Relaxed structures from a DFT study of the hcp Ru(0001) / 7 N atoms per nm² / hcp Ru(0001) junction

They can include metastable forms and reference structures, such as a clean host or a free molecule. Learned potentials proposed many of the starting structures, and made any amorphous part.

The stack (4 N and 89 Ru atoms), relaxed in r2SCAN under constraints:
93
Lattice="8.113 0 0 -4.0565 7.0261 0 0 0 33" pbc="T T F"
Ru 0 1.561 6.5
Ru 2.704 1.561 6.5
Ru 5.409 1.561 6.5
Ru -1.352 3.903 6.5
Ru 1.352 3.903 6.5
Ru 4.057 3.903 6.5
Ru -2.704 6.245 6.5
Ru 0 6.245 6.5
Ru 2.704 6.245 6.5
Ru 0 0 8.631
Ru 2.704 0 8.631
Ru 5.409 0 8.631
Ru -1.352 2.342 8.631
Ru 1.352 2.342 8.631
Ru 4.057 2.342 8.631
Ru -2.704 4.684 8.631
Ru 0 4.684 8.631
Ru 2.704 4.684 8.631
Ru 0.002 1.578 10.742
Ru 5.415 1.571 10.742
Ru -2.693 6.244 10.71
Ru 2.669 6.226 10.738
Ru 2.72 1.567 10.78
Ru -1.357 3.911 10.777
Ru 1.351 3.902 10.766
Ru 4.066 3.903 10.772
Ru -0.001 6.247 10.764
Ru 8.046 0.02 12.747
Ru 2.727 0.034 12.907
Ru 5.405 0.003 12.917
Ru -1.32 2.332 12.912
Ru 1.375 2.347 12.906
Ru 4.089 2.363 12.941
Ru -2.719 4.718 12.929
Ru 0.015 4.684 12.909
Ru 2.686 4.669 12.907
N -2.818 6.42 14.004
Ru 0.212 1.033 15.005
Ru 5.496 1.518 15.055
Ru 2.813 1.658 15.072
Ru 1.447 3.933 15.077
Ru 4.002 3.864 15.063
Ru -1.362 3.969 15.059
Ru 0.085 6.237 15.057
Ru 2.575 6.207 15.156
N -0.012 2.78 15.648
N 2.817 0.068 16.298
N 5.372 4.683 16.286
Ru 6.813 0.762 17.328
Ru 4.194 0.839 17.436
Ru 5.45 3.078 17.422
Ru 2.726 3.159 17.421
Ru 1.439 5.458 17.401
Ru 4.014 5.524 17.441
Ru 1.367 0.829 17.457
Ru 0.075 3.124 17.537
Ru -1.277 5.468 17.474
Ru 4.115 2.363 19.537
Ru 0.053 0.018 19.558
Ru 2.764 0.013 19.607
Ru 5.471 0.013 19.557
Ru 1.417 2.346 19.578
Ru -1.308 2.355 19.578
Ru -2.647 4.705 19.609
Ru 0.049 4.719 19.592
Ru 2.766 4.707 19.564
Ru 1.407 0.803 21.724
Ru 4.117 0.803 21.703
Ru 6.817 0.799 21.688
Ru 0.059 3.143 21.718
Ru 2.759 3.142 21.724
Ru 5.46 3.139 21.704
Ru -1.294 5.483 21.72
Ru 1.411 5.483 21.708
Ru 4.109 5.488 21.722
Ru 0.057 0.023 23.833
Ru 2.762 0.023 23.833
Ru 5.466 0.023 23.833
Ru -1.295 2.365 23.833
Ru 1.409 2.365 23.833
Ru 4.114 2.365 23.833
Ru -2.647 4.707 23.833
Ru 0.057 4.707 23.833
Ru 2.762 4.707 23.833
Ru 1.409 0.804 25.964
Ru 4.114 0.804 25.964
Ru 6.818 0.804 25.964
Ru 0.057 3.146 25.964
Ru 2.762 3.146 25.964
Ru 5.466 3.146 25.964
Ru -1.295 5.488 25.964
Ru 1.409 5.488 25.964
Ru 4.114 5.488 25.964

The stack (4 N and 90 Ru atoms), relaxed in r2SCAN under constraints:
94
Lattice="8.113 0 0 -4.0565 7.0261 0 0 0 33" pbc="T T F"
Ru 0 1.561 6.5
Ru 2.704 1.561 6.5
Ru 5.409 1.561 6.5
Ru -1.352 3.903 6.5
Ru 1.352 3.903 6.5
Ru 4.057 3.903 6.5
Ru -2.704 6.245 6.5
Ru 0 6.245 6.5
Ru 2.704 6.245 6.5
Ru 0 0 8.631
Ru 2.704 0 8.631
Ru 5.409 0 8.631
Ru -1.352 2.342 8.631
Ru 1.352 2.342 8.631
Ru 4.057 2.342 8.631
Ru -2.704 4.684 8.631
Ru 0 4.684 8.631
Ru 2.704 4.684 8.631
Ru 0.002 1.561 10.742
Ru 5.414 1.564 10.743
Ru -1.351 3.905 10.742
Ru -2.707 6.243 10.745
Ru 2.703 1.562 10.751
Ru 1.354 3.904 10.754
Ru 4.06 3.91 10.761
Ru 0 6.244 10.752
Ru 2.711 6.245 10.761
Ru 1.357 2.342 12.891
Ru -1.32 2.36 12.884
Ru 4.039 2.36 12.86
Ru 0.004 4.686 12.891
Ru 2.711 4.687 12.91
Ru 5.406 4.685 12.924
Ru -1.355 7.023 12.881
Ru 1.36 7.001 12.861
Ru 4.057 7.02 12.924
Ru 5.412 1.563 14.834
Ru 2.744 1.581 14.991
Ru 1.402 3.929 15.017
Ru 0.039 6.266 14.992
Ru -0.076 1.511 15.054
Ru -1.431 3.858 15.055
Ru 4.065 3.931 15.123
Ru -2.805 6.186 15.061
Ru 2.735 6.235 15.122
N 1.309 2.324 16.28
N -0.036 4.652 16.28
N -1.437 6.976 16.276
N 5.429 1.568 16.711
Ru 3.928 5.389 17.386
Ru 2.683 3.132 17.514
Ru 1.35 5.44 17.514
Ru 6.808 0.604 17.554
Ru 1.224 0.7 17.581
Ru 3.956 0.722 17.56
Ru -0.122 3.051 17.584
Ru 5.281 3.247 17.552
Ru -1.485 5.392 17.58
Ru 1.275 2.291 19.699
Ru 3.967 2.306 19.695
Ru 6.676 2.291 19.697
Ru -0.081 4.64 19.698
Ru 2.625 4.636 19.658
Ru 5.325 4.646 19.719
Ru -1.446 6.97 19.739
Ru 1.278 6.963 19.694
Ru 3.985 6.969 19.721
Ru 3.982 0.735 21.839
Ru 6.681 0.729 21.827
Ru -0.079 3.075 21.819
Ru 2.626 3.078 21.84
Ru 5.327 3.075 21.827
Ru 1.276 5.416 21.841
Ru 3.971 5.412 21.826
Ru 1.273 0.74 21.852
Ru -1.424 5.413 21.852
Ru 1.275 2.295 23.954
Ru 3.98 2.295 23.954
Ru 6.684 2.295 23.954
Ru -0.077 4.637 23.954
Ru 2.627 4.637 23.954
Ru 5.332 4.637 23.954
Ru -1.429 6.979 23.954
Ru 1.275 6.979 23.954
Ru 3.98 6.979 23.954
Ru 1.275 0.733 26.085
Ru 3.98 0.733 26.085
Ru 6.684 0.733 26.085
Ru -0.077 3.075 26.085
Ru 2.627 3.075 26.085
Ru 5.332 3.075 26.085
Ru -1.429 5.417 26.085
Ru 1.275 5.417 26.085
Ru 3.98 5.417 26.085

The stack (4 N and 90 Ru atoms), relaxed in r2SCAN under constraints:
94
Lattice="8.113 0 0 -4.0565 7.0261 0 0 0 33" pbc="T T F"
Ru 0 1.561 6.5
Ru 2.704 1.561 6.5
Ru 5.409 1.561 6.5
Ru -1.352 3.903 6.5
Ru 1.352 3.903 6.5
Ru 4.057 3.903 6.5
Ru -2.704 6.245 6.5
Ru 0 6.245 6.5
Ru 2.704 6.245 6.5
Ru 0 0 8.631
Ru 2.704 0 8.631
Ru 5.409 0 8.631
Ru -1.352 2.342 8.631
Ru 1.352 2.342 8.631
Ru 4.057 2.342 8.631
Ru -2.704 4.684 8.631
Ru 0 4.684 8.631
Ru 2.704 4.684 8.631
Ru 0 1.559 10.745
Ru 1.355 3.896 10.736
Ru 4.059 3.902 10.747
Ru -2.702 6.244 10.739
Ru 2.711 6.248 10.74
Ru 2.709 1.556 10.762
Ru 5.409 1.559 10.762
Ru -1.355 3.901 10.752
Ru -0.005 6.25 10.752
Ru 0.009 4.681 12.835
Ru 0.008 0.001 12.862
Ru -1.344 2.334 12.906
Ru 1.357 2.339 12.881
Ru 4.057 2.334 12.886
Ru -2.701 4.692 12.895
Ru 2.694 4.689 12.884
Ru -1.349 7.023 12.939
Ru 1.352 7.011 12.894
Ru -0.023 1.555 15.005
Ru -1.294 3.948 15.015
Ru 1.416 3.926 15.009
Ru 3.944 3.985 15.022
Ru -2.671 6.217 15.044
Ru 2.674 6.212 15.042
Ru 5.414 1.39 15.052
Ru 2.781 1.521 15.07
Ru -0.006 6.322 15.073
N 5.357 3.089 15.861
N 1.427 2.313 16.305
N 0.043 4.748 16.333
N 4.055 6.965 16.31
Ru 4.106 0.757 17.491
Ru 6.708 0.776 17.531
Ru 2.8 3.119 17.541
Ru 4.078 5.364 17.542
Ru 1.438 0.723 17.565
Ru -0.014 3.087 17.589
Ru -1.368 5.471 17.552
Ru 1.431 5.489 17.552
Ru 5.425 3.081 17.741
Ru -1.3 2.288 19.7
Ru 1.377 2.311 19.698
Ru 4.059 2.294 19.715
Ru -2.676 4.681 19.702
Ru 0.031 4.653 19.722
Ru 2.73 4.655 19.653
Ru -4.026 6.996 19.72
Ru -1.319 6.993 19.651
Ru 1.381 6.992 19.663
Ru 1.386 0.745 21.833
Ru 4.086 0.744 21.84
Ru 6.787 0.743 21.837
Ru 0.03 3.09 21.849
Ru 2.734 3.089 21.836
Ru 5.438 3.087 21.841
Ru -1.32 5.436 21.84
Ru 1.383 5.434 21.849
Ru 4.082 5.43 21.825
Ru -1.321 2.307 23.957
Ru 1.383 2.307 23.957
Ru 4.087 2.307 23.957
Ru -2.674 4.649 23.957
Ru 0.031 4.649 23.957
Ru 2.735 4.649 23.957
Ru -4.026 6.991 23.957
Ru -1.321 6.991 23.957
Ru 1.383 6.991 23.957
Ru 1.383 0.745 26.088
Ru 4.087 0.745 26.088
Ru 6.792 0.745 26.088
Ru 0.031 3.087 26.088
Ru 2.735 3.087 26.088
Ru 5.439 3.087 26.088
Ru -1.321 5.429 26.088
Ru 1.383 5.429 26.088
Ru 4.087 5.429 26.088

The stack (4 N and 88 Ru atoms), relaxed in r2SCAN under constraints:
92
Lattice="8.113 0 0 -4.0565 7.0261 0 0 0 33" pbc="T T F"
Ru 0 1.561 6.5
Ru 2.704 1.561 6.5
Ru 5.409 1.561 6.5
Ru -1.352 3.903 6.5
Ru 1.352 3.903 6.5
Ru 4.057 3.903 6.5
Ru -2.704 6.245 6.5
Ru 0 6.245 6.5
Ru 2.704 6.245 6.5
Ru 0 0 8.631
Ru 2.704 0 8.631
Ru 5.409 0 8.631
Ru -1.352 2.342 8.631
Ru 1.352 2.342 8.631
Ru 4.057 2.342 8.631
Ru -2.704 4.684 8.631
Ru 0 4.684 8.631
Ru 2.704 4.684 8.631
Ru 4.055 3.901 10.728
Ru -0.001 1.566 10.76
Ru 2.707 1.569 10.75
Ru 5.404 1.568 10.76
Ru -1.355 3.897 10.759
Ru 1.354 3.897 10.751
Ru -2.704 6.248 10.761
Ru 0 6.247 10.769
Ru 2.705 6.245 10.751
Ru 2.701 0.028 12.903
Ru 5.428 0.033 12.852
Ru 8.093 0.032 12.853
Ru 1.327 2.325 12.862
Ru 4.083 2.333 12.896
Ru 6.759 2.323 12.856
Ru -0.01 4.676 12.895
Ru 2.701 4.69 12.894
Ru 5.41 4.679 12.892
Ru 2.863 1.564 14.999
Ru 1.363 3.947 14.962
Ru 4.055 3.918 14.998
Ru -1.369 3.963 15.006
Ru -2.624 6.198 14.995
Ru -0.077 6.197 15.01
Ru 2.708 6.157 14.987
N 1.475 2.367 16.143
N -1.394 2.449 16.222
N -3.988 6.964 16.192
N 1.285 6.981 16.21
Ru 1.416 0.776 17.388
Ru 4.005 0.794 17.413
Ru 6.75 0.84 17.367
Ru 0.013 3.192 17.384
Ru 2.79 3.172 17.373
Ru 5.361 3.197 17.395
Ru 1.333 5.431 17.416
Ru 4.086 5.41 17.392
Ru -1.339 5.495 17.397
Ru 0.001 0.025 19.545
Ru 2.717 0.019 19.512
Ru 4.066 2.353 19.516
Ru -2.691 4.698 19.524
Ru 0.007 4.69 19.512
Ru 2.717 4.7 19.513
Ru 5.436 0.022 19.565
Ru -1.335 2.349 19.556
Ru 1.36 2.357 19.57
Ru 1.368 0.79 21.681
Ru 4.065 0.79 21.695
Ru 6.77 0.793 21.691
Ru 0.011 3.142 21.684
Ru 2.719 3.139 21.658
Ru 5.417 3.14 21.675
Ru -1.342 5.481 21.706
Ru 1.357 5.479 21.689
Ru 4.071 5.479 21.668
Ru 0.01 0.014 23.799
Ru 2.715 0.014 23.799
Ru 5.419 0.014 23.799
Ru -1.342 2.356 23.799
Ru 1.362 2.356 23.799
Ru 4.067 2.356 23.799
Ru -2.694 4.698 23.799
Ru 0.01 4.698 23.799
Ru 2.715 4.698 23.799
Ru 1.362 0.795 25.93
Ru 4.067 0.795 25.93
Ru 6.771 0.795 25.93
Ru 0.01 3.137 25.93
Ru 2.715 3.137 25.93
Ru 5.419 3.137 25.93
Ru -1.342 5.479 25.93
Ru 1.362 5.479 25.93
Ru 4.067 5.479 25.93

One of the parted halves (2 N and 45 Ru atoms), relaxed in r2SCAN with the first 18 atoms held:
47
Lattice="8.113 0 0 -4.0565 7.0261 0 0 0 33" pbc="T T F"
Ru 0 1.561 6.5
Ru 2.704 1.561 6.5
Ru 5.409 1.561 6.5
Ru -1.352 3.903 6.5
Ru 1.352 3.903 6.5
Ru 4.057 3.903 6.5
Ru -2.704 6.245 6.5
Ru 0 6.245 6.5
Ru 2.704 6.245 6.5
Ru 0 0 8.631
Ru 2.704 0 8.631
Ru 5.409 0 8.631
Ru -1.352 2.342 8.631
Ru 1.352 2.342 8.631
Ru 4.057 2.342 8.631
Ru -2.704 4.684 8.631
Ru 0 4.684 8.631
Ru 2.704 4.684 8.631
Ru 0 1.565 10.747
Ru -1.351 3.904 10.743
Ru 1.351 3.904 10.743
Ru -2.7 6.242 10.747
Ru 0 6.242 10.743
Ru 2.7 6.242 10.747
Ru 2.698 1.557 10.763
Ru 5.415 1.557 10.763
Ru 4.057 3.91 10.763
Ru 4.057 2.34 12.837
Ru 0 0 12.904
Ru 2.706 0.008 12.931
Ru 5.407 0.008 12.931
Ru 1.362 2.338 12.931
Ru 6.752 2.338 12.931
Ru 0 4.682 12.888
Ru 2.712 4.677 12.931
Ru 5.401 4.677 12.931
Ru 0 1.493 14.959
Ru 2.633 1.519 15.037
Ru 5.48 1.519 15.037
Ru -1.38 3.885 15.002
Ru 1.38 3.885 15.002
Ru 4.057 3.989 15.039
Ru -2.765 6.278 14.959
Ru 0 6.282 15
Ru 2.765 6.279 14.959
N 4.057 2.345 16.023
N 0 4.689 16.03

One of the parted halves (2 N and 45 Ru atoms), relaxed in r2SCAN with the first 18 atoms held:
47
Lattice="8.113 0 0 -4.0565 7.0261 0 0 0 33" pbc="T T F"
Ru -1.345 2.341 23.925
Ru 1.359 2.341 23.925
Ru 4.063 2.341 23.925
Ru -2.697 4.683 23.925
Ru 0.007 4.683 23.925
Ru 2.711 4.683 23.925
Ru -4.05 7.025 23.925
Ru -1.345 7.025 23.925
Ru 1.359 7.025 23.925
Ru 1.359 0.78 26.056
Ru 4.063 0.78 26.056
Ru 6.768 0.78 26.056
Ru 0.007 3.122 26.056
Ru 2.711 3.122 26.056
Ru 5.416 3.122 26.056
Ru -1.345 5.464 26.056
Ru 1.359 5.464 26.056
Ru 4.063 5.464 26.056
N -1.345 2.335 16.526
N 2.711 4.679 16.534
Ru 2.711 3.035 17.518
Ru 1.288 5.505 17.519
Ru 4.134 5.505 17.519
Ru 1.419 0.746 17.597
Ru 4.003 0.746 17.597
Ru 6.768 0.742 17.557
Ru 0.035 3.139 17.554
Ru 5.388 3.139 17.554
Ru -1.345 5.531 17.597
Ru 1.366 2.347 19.625
Ru 4.056 2.347 19.625
Ru 0.016 4.686 19.625
Ru 5.406 4.686 19.625
Ru -4.051 7.016 19.625
Ru 1.361 7.016 19.625
Ru -1.345 2.342 19.668
Ru 2.711 4.684 19.72
Ru -1.345 7.024 19.652
Ru 1.354 0.783 21.809
Ru 4.068 0.783 21.809
Ru 6.768 0.783 21.813
Ru 0.006 3.121 21.813
Ru 2.711 3.115 21.793
Ru 5.417 3.121 21.813
Ru -1.345 5.459 21.809
Ru 1.353 5.468 21.793
Ru 4.07 5.468 21.793

One of the parted halves (1 N and 45 Ru atoms), relaxed in r2SCAN with the first 18 atoms held:
46
Lattice="8.113 0 0 -4.0565 7.0261 0 0 0 33" pbc="T T F"
Ru -1.345 2.341 23.925
Ru 1.359 2.341 23.925
Ru 4.063 2.341 23.925
Ru -2.697 4.683 23.925
Ru 0.007 4.683 23.925
Ru 2.711 4.683 23.925
Ru -4.05 7.025 23.925
Ru -1.345 7.025 23.925
Ru 1.359 7.025 23.925
Ru 1.359 0.78 26.056
Ru 4.063 0.78 26.056
Ru 6.768 0.78 26.056
Ru 0.007 3.122 26.056
Ru 2.711 3.122 26.056
Ru 5.416 3.122 26.056
Ru -1.345 5.464 26.056
Ru 1.359 5.464 26.056
Ru 4.063 5.464 26.056
N -1.344 2.339 16.558
Ru 6.769 0.698 17.532
Ru 0.077 3.165 17.531
Ru 5.347 3.165 17.531
Ru 1.418 0.748 17.607
Ru 4.005 0.748 17.607
Ru 2.712 3.11 17.583
Ru -1.345 5.53 17.608
Ru 1.347 5.473 17.583
Ru 4.077 5.473 17.583
Ru 0 0.003 19.636
Ru 5.422 0.003 19.635
Ru 1.352 2.345 19.634
Ru 4.071 2.345 19.633
Ru -2.697 4.677 19.634
Ru 0.008 4.677 19.634
Ru 2.712 -0.001 19.651
Ru -1.345 2.342 19.705
Ru 2.712 4.682 19.651
Ru 1.359 0.782 21.813
Ru 4.064 0.782 21.813
Ru 6.768 0.777 21.794
Ru 0.012 3.126 21.795
Ru 2.711 3.118 21.788
Ru 5.411 3.126 21.795
Ru -1.345 5.466 21.813
Ru 1.356 5.467 21.787
Ru 4.067 5.467 21.787

One of the parted halves (1 N and 45 Ru atoms), relaxed in r2SCAN with the first 18 atoms held:
46
Lattice="8.113 0 0 -4.0565 7.0261 0 0 0 33" pbc="T T F"
Ru 0 1.561 6.5
Ru 2.704 1.561 6.5
Ru 5.409 1.561 6.5
Ru -1.352 3.903 6.5
Ru 1.352 3.903 6.5
Ru 4.057 3.903 6.5
Ru -2.704 6.245 6.5
Ru 0 6.245 6.5
Ru 2.704 6.245 6.5
Ru 0 0 8.631
Ru 2.704 0 8.631
Ru 5.409 0 8.631
Ru -1.352 2.342 8.631
Ru 1.352 2.342 8.631
Ru 4.057 2.342 8.631
Ru -2.704 4.684 8.631
Ru 0 4.684 8.631
Ru 2.704 4.684 8.631
Ru -1.352 3.901 10.742
Ru 1.353 3.901 10.742
Ru 0 6.243 10.743
Ru 0 1.565 10.767
Ru 2.7 1.557 10.761
Ru 5.413 1.557 10.761
Ru 4.057 3.906 10.762
Ru -2.701 6.242 10.769
Ru 2.701 6.242 10.769
Ru 0 0 12.905
Ru 2.704 0.006 12.922
Ru 5.409 0.006 12.922
Ru 1.36 2.338 12.923
Ru 4.057 2.34 12.851
Ru 6.754 2.338 12.922
Ru 0 4.684 12.905
Ru 2.711 4.68 12.921
Ru 5.402 4.68 12.921
Ru -1.293 3.935 14.948
Ru 1.294 3.935 14.948
Ru 0 6.179 14.948
Ru 2.635 1.518 15.026
Ru 5.478 1.518 15.026
Ru 0 1.573 14.973
Ru 4.057 3.985 15.025
Ru -2.691 6.236 14.973
Ru 2.692 6.236 14.973
N 4.057 2.344 15.998

One of the parted halves (3 N and 45 Ru atoms), relaxed in r2SCAN with the first 18 atoms held:
48
Lattice="8.113 0 0 -4.0565 7.0261 0 0 0 33" pbc="T T F"
Ru -1.345 2.341 23.925
Ru 1.359 2.341 23.925
Ru 4.063 2.341 23.925
Ru -2.697 4.683 23.925
Ru 0.007 4.683 23.925
Ru 2.711 4.683 23.925
Ru -4.05 7.025 23.925
Ru -1.345 7.025 23.925
Ru 1.359 7.025 23.925
Ru 1.359 0.78 26.056
Ru 4.063 0.78 26.056
Ru 6.768 0.78 26.056
Ru 0.007 3.122 26.056
Ru 2.711 3.122 26.056
Ru 5.416 3.122 26.056
Ru -1.345 5.464 26.056
Ru 1.359 5.464 26.056
Ru 4.063 5.464 26.056
N -1.344 2.339 16.494
N 2.71 4.682 16.493
N -1.345 7.024 16.494
Ru 1.337 0.794 17.545
Ru 4.086 0.795 17.544
Ru 6.768 0.755 17.547
Ru 0.029 3.136 17.545
Ru 2.711 3.097 17.547
Ru 5.394 3.136 17.544
Ru -1.345 5.439 17.547
Ru 1.337 5.478 17.544
Ru 4.085 5.478 17.544
Ru 0.006 -0.001 19.62
Ru 5.416 0 19.62
Ru 1.36 2.342 19.62
Ru 4.063 2.342 19.62
Ru -2.697 4.684 19.62
Ru 0.007 4.684 19.62
Ru 2.711 0.001 19.684
Ru -1.345 2.343 19.684
Ru 2.711 4.685 19.684
Ru 1.357 0.781 21.813
Ru 4.066 0.78 21.812
Ru 6.768 0.778 21.813
Ru 0.009 3.123 21.813
Ru 2.711 3.119 21.813
Ru 5.413 3.123 21.813
Ru -1.345 5.461 21.814
Ru 1.357 5.465 21.813
Ru 4.065 5.465 21.813

One of the parted halves (2 N and 45 Ru atoms), relaxed in r2SCAN with the first 18 atoms held:
47
Lattice="8.113 0 0 -4.0565 7.0261 0 0 0 33" pbc="T T F"
Ru 0 1.561 6.5
Ru 2.704 1.561 6.5
Ru 5.409 1.561 6.5
Ru -1.352 3.903 6.5
Ru 1.352 3.903 6.5
Ru 4.057 3.903 6.5
Ru -2.704 6.245 6.5
Ru 0 6.245 6.5
Ru 2.704 6.245 6.5
Ru 0 0 8.631
Ru 2.704 0 8.631
Ru 5.409 0 8.631
Ru -1.352 2.342 8.631
Ru 1.352 2.342 8.631
Ru 4.057 2.342 8.631
Ru -2.704 4.684 8.631
Ru 0 4.684 8.631
Ru 2.704 4.684 8.631
Ru 0.005 1.558 10.747
Ru 2.704 1.558 10.743
Ru 5.404 1.558 10.747
Ru -1.352 3.908 10.747
Ru -2.703 6.246 10.743
Ru -0.001 6.246 10.743
Ru 1.346 3.899 10.763
Ru 4.063 3.899 10.763
Ru 2.704 6.252 10.763
Ru 2.705 4.683 12.837
Ru -1.352 2.342 12.904
Ru 1.354 2.35 12.931
Ru 4.055 2.35 12.931
Ru 0.01 4.68 12.931
Ru 5.4 4.68 12.931
Ru -1.352 7.024 12.888
Ru 1.36 7.02 12.931
Ru 4.049 7.02 12.931
Ru -0.06 1.595 14.959
Ru 2.705 1.598 15
Ru 5.469 1.595 14.959
Ru -1.352 3.835 14.959
Ru 1.281 3.861 15.037
Ru 4.128 3.861 15.037
Ru -2.732 6.228 15.002
Ru 0.028 6.228 15.002
Ru 2.705 6.331 15.039
N 2.705 0.006 16.03
N 2.705 4.688 16.023

One of the parted halves (2 N and 45 Ru atoms), relaxed in r2SCAN with the first 18 atoms held:
47
Lattice="8.113 0 0 -4.0565 7.0261 0 0 0 33" pbc="T T F"
Ru -1.345 2.341 23.925
Ru 1.359 2.341 23.925
Ru 4.063 2.341 23.925
Ru -2.697 4.683 23.925
Ru 0.007 4.683 23.925
Ru 2.711 4.683 23.925
Ru -4.05 7.025 23.925
Ru -1.345 7.025 23.925
Ru 1.359 7.025 23.925
Ru 1.359 0.78 26.056
Ru 4.063 0.78 26.056
Ru 6.768 0.78 26.056
Ru 0.007 3.122 26.056
Ru 2.711 3.122 26.056
Ru 5.416 3.122 26.056
Ru -1.345 5.464 26.056
Ru 1.359 5.464 26.056
Ru 4.063 5.464 26.056
N 0.007 4.679 16.527
N -4.048 7.022 16.534
Ru 1.431 0.823 17.52
Ru 6.698 0.823 17.521
Ru 4.064 5.379 17.519
Ru 4.064 0.849 17.598
Ru 0.007 3.086 17.557
Ru 2.773 3.089 17.597
Ru 5.356 3.089 17.597
Ru -1.372 5.483 17.555
Ru 1.387 5.483 17.555
Ru 2.702 0.004 19.626
Ru 5.425 0.003 19.626
Ru -1.343 2.334 19.626
Ru 1.358 2.334 19.625
Ru -2.705 4.69 19.625
Ru 2.719 4.69 19.625
Ru 0.007 0.001 19.72
Ru 4.064 2.342 19.652
Ru 0.007 4.685 19.669
Ru 1.365 0.784 21.794
Ru 4.064 0.776 21.809
Ru 6.762 0.784 21.794
Ru 0.007 3.125 21.813
Ru 2.707 3.125 21.809
Ru 5.42 3.125 21.81
Ru -1.344 5.464 21.813
Ru 1.358 5.463 21.813
Ru 4.063 5.457 21.793

One of the parted halves (3 N and 45 Ru atoms), relaxed in r2SCAN with the first 18 atoms held:
48
Lattice="8.113 0 0 -4.0565 7.0261 0 0 0 33" pbc="T T F"
Ru 0 1.561 6.5
Ru 2.704 1.561 6.5
Ru 5.409 1.561 6.5
Ru -1.352 3.903 6.5
Ru 1.352 3.903 6.5
Ru 4.057 3.903 6.5
Ru -2.704 6.245 6.5
Ru 0 6.245 6.5
Ru 2.704 6.245 6.5
Ru 0 0 8.631
Ru 2.704 0 8.631
Ru 5.409 0 8.631
Ru -1.352 2.342 8.631
Ru 1.352 2.342 8.631
Ru 4.057 2.342 8.631
Ru -2.704 4.684 8.631
Ru 0 4.684 8.631
Ru 2.704 4.684 8.631
Ru 0 1.564 10.742
Ru 2.702 1.561 10.743
Ru 5.411 1.561 10.743
Ru -1.354 3.903 10.743
Ru 1.354 3.903 10.743
Ru 4.057 3.906 10.742
Ru -2.702 6.245 10.743
Ru 0 6.248 10.742
Ru 2.702 6.245 10.743
Ru 5.408 -0.001 12.936
Ru -1.351 2.342 12.936
Ru 1.351 2.342 12.935
Ru 4.056 2.341 12.871
Ru 0 4.683 12.871
Ru 2.705 4.683 12.936
Ru 5.408 4.683 12.936
Ru -4.056 7.025 12.871
Ru -1.351 7.025 12.936
Ru 2.682 1.548 15.012
Ru 5.43 1.548 15.011
Ru 0 1.587 15.01
Ru -1.374 3.89 15.012
Ru 1.374 3.89 15.012
Ru 4.056 3.929 15.009
Ru -2.683 6.232 15.011
Ru 2.682 6.232 15.012
Ru 0 6.271 15.009
N 0 0.002 16.063
N 4.056 2.344 16.063
N 0.001 4.686 16.063

One of the parted halves (1 N and 45 Ru atoms), relaxed in r2SCAN with the first 18 atoms held:
46
Lattice="8.113 0 0 -4.0565 7.0261 0 0 0 33" pbc="T T F"
Ru -1.345 2.341 23.925
Ru 1.359 2.341 23.925
Ru 4.063 2.341 23.925
Ru -2.697 4.683 23.925
Ru 0.007 4.683 23.925
Ru 2.711 4.683 23.925
Ru -4.05 7.025 23.925
Ru -1.345 7.025 23.925
Ru 1.359 7.025 23.925
Ru 1.359 0.78 26.056
Ru 4.063 0.78 26.056
Ru 6.768 0.78 26.056
Ru 0.007 3.122 26.056
Ru 2.711 3.122 26.056
Ru 5.416 3.122 26.056
Ru -1.345 5.464 26.056
Ru 1.359 5.464 26.056
Ru 4.063 5.464 26.056
N 1.359 7.022 16.557
Ru 3.994 0.821 17.53
Ru 6.836 0.821 17.53
Ru 1.358 5.382 17.531
Ru 1.359 0.767 17.582
Ru -0.007 3.131 17.583
Ru 2.724 3.13 17.583
Ru 5.416 3.188 17.608
Ru -1.404 5.432 17.608
Ru 4.122 5.432 17.607
Ru -0.001 0.003 19.633
Ru 2.719 0.003 19.633
Ru -1.345 2.335 19.634
Ru 4.063 2.335 19.634
Ru 0.014 4.686 19.635
Ru 2.705 4.687 19.635
Ru 5.416 0.001 19.705
Ru 1.359 2.341 19.651
Ru -2.698 4.683 19.651
Ru 1.359 0.776 21.788
Ru 4.059 0.784 21.795
Ru 6.772 0.784 21.795
Ru 0.004 3.125 21.787
Ru 2.715 3.125 21.787
Ru 5.416 3.124 21.813
Ru -1.345 5.466 21.813
Ru 1.359 5.461 21.794
Ru 4.063 5.466 21.813

One of the parted halves (1 N and 45 Ru atoms), relaxed in r2SCAN with the first 18 atoms held:
46
Lattice="8.113 0 0 -4.0565 7.0261 0 0 0 33" pbc="T T F"
Ru 0 1.561 6.5
Ru 2.704 1.561 6.5
Ru 5.409 1.561 6.5
Ru -1.352 3.903 6.5
Ru 1.352 3.903 6.5
Ru 4.057 3.903 6.5
Ru -2.704 6.245 6.5
Ru 0 6.245 6.5
Ru 2.704 6.245 6.5
Ru 0 0 8.631
Ru 2.704 0 8.631
Ru 5.409 0 8.631
Ru -1.352 2.342 8.631
Ru 1.352 2.342 8.631
Ru 4.057 2.342 8.631
Ru -2.704 4.684 8.631
Ru 0 4.684 8.631
Ru 2.704 4.684 8.631
Ru 0 1.559 10.742
Ru 5.408 1.559 10.743
Ru -1.352 3.901 10.743
Ru 2.704 1.563 10.762
Ru 1.348 3.9 10.768
Ru 4.059 3.9 10.768
Ru -2.709 6.241 10.761
Ru 0.004 6.241 10.761
Ru 2.704 6.249 10.767
Ru -1.353 2.342 12.905
Ru 1.358 2.338 12.92
Ru 4.049 2.338 12.92
Ru -2.705 4.69 12.922
Ru 0 4.69 12.922
Ru 2.703 4.684 12.904
Ru -4.049 7.022 12.922
Ru -1.353 7.024 12.851
Ru 1.344 7.022 12.922
Ru -0.059 1.593 14.948
Ru 5.467 1.592 14.948
Ru -1.353 3.837 14.948
Ru 2.704 1.644 15.024
Ru 1.338 3.894 14.972
Ru 4.069 3.894 14.973
Ru -2.775 6.203 15.025
Ru 0.069 6.204 15.025
Ru 2.704 6.257 14.973
N 2.704 0.004 15.997
